Relaxed point defects in GeZn15S16 (I-43m)

Each is one defect in a periodic cell, named by the atoms that it adds and removes. Nearby atoms may have rearranged, and its site needn't be the most stable one. Unless it was free, the lattice is the bulk crystal's, which may come from another functional.

One Zn vacancy (Ge2S32Zn29), relaxed in r2SCAN:
63
Lattice="0 0 -10.8619 0 10.8619 0 10.8619 10.8619 -10.8619" pbc="T T T"
Zn 10.837 13.57 -19.032
S 6.934 14.779 -17.778
S 9.53 12.196 -17.655
S 9.505 17.659 -17.659
Zn 8.175 8.175 -16.291
Zn 8.187 13.536 -16.28
S 9.53 9.53 -14.936
S 6.804 12.216 -14.921
S 9.511 14.917 -14.924
S 6.921 6.921 -14.79
Zn 8.11 10.804 -13.601
Zn 2.832 11.005 -13.576
Zn 10.804 18.971 -13.601
Zn 2.638 5.38 -13.494
Zn 5.411 8.18 -13.534
Zn 5.38 13.5 -13.494
Zn 8.18 16.273 -13.534
S 4.06 6.798 -12.217
S 6.788 9.523 -12.194
S 9.559 12.161 -12.162
S 6.798 14.922 -12.217
S 9.523 17.65 -12.194
S 1.403 4.029 -12.15
S 4.029 12.265 -12.15
Zn 8.098 8.098 -10.925
Zn 5.378 10.921 -10.936
Ge 0.01 0.01 -10.815
Zn 5.379 5.379 -10.805
Zn 2.752 8.101 -10.793
Zn 8.101 13.614 -10.793
S 1.308 1.308 -9.59
S 4.044 4.044 -9.531
S 1.331 6.776 -9.527
S 6.803 6.803 -9.5
S 4.079 9.534 -9.536
S 9.528 9.528 -9.546
S 6.776 12.193 -9.527
S 9.534 14.941 -9.536
Zn 2.748 5.379 -8.231
Zn 5.42 8.177 -8.182
Zn 2.708 10.837 -8.17
Zn 5.379 13.609 -8.231
Zn 8.177 16.282 -8.182
Zn 0.072 8.097 -8.114
Zn 8.097 10.934 -8.114
S 3.917 6.934 -6.916
S 1.35 4.057 -6.82
S 1.334 9.53 -6.793
S 6.798 9.505 -6.797
S 4.057 12.212 -6.82
Ge 5.438 5.438 -5.457
Zn 0.015 0.015 -5.428
Zn 2.691 2.691 -5.449
Zn 0.012 5.418 -5.433
Zn 2.674 8.187 -5.418
Zn 5.418 10.874 -5.433
S 1.346 1.346 -4.07
S 1.354 6.804 -4.059
S 4.055 9.511 -4.062
S 3.973 3.973 -3.981
Zn 0.143 2.832 -2.714
S 1.299 9.559 -1.3
Zn 0.059 5.378 -0.074
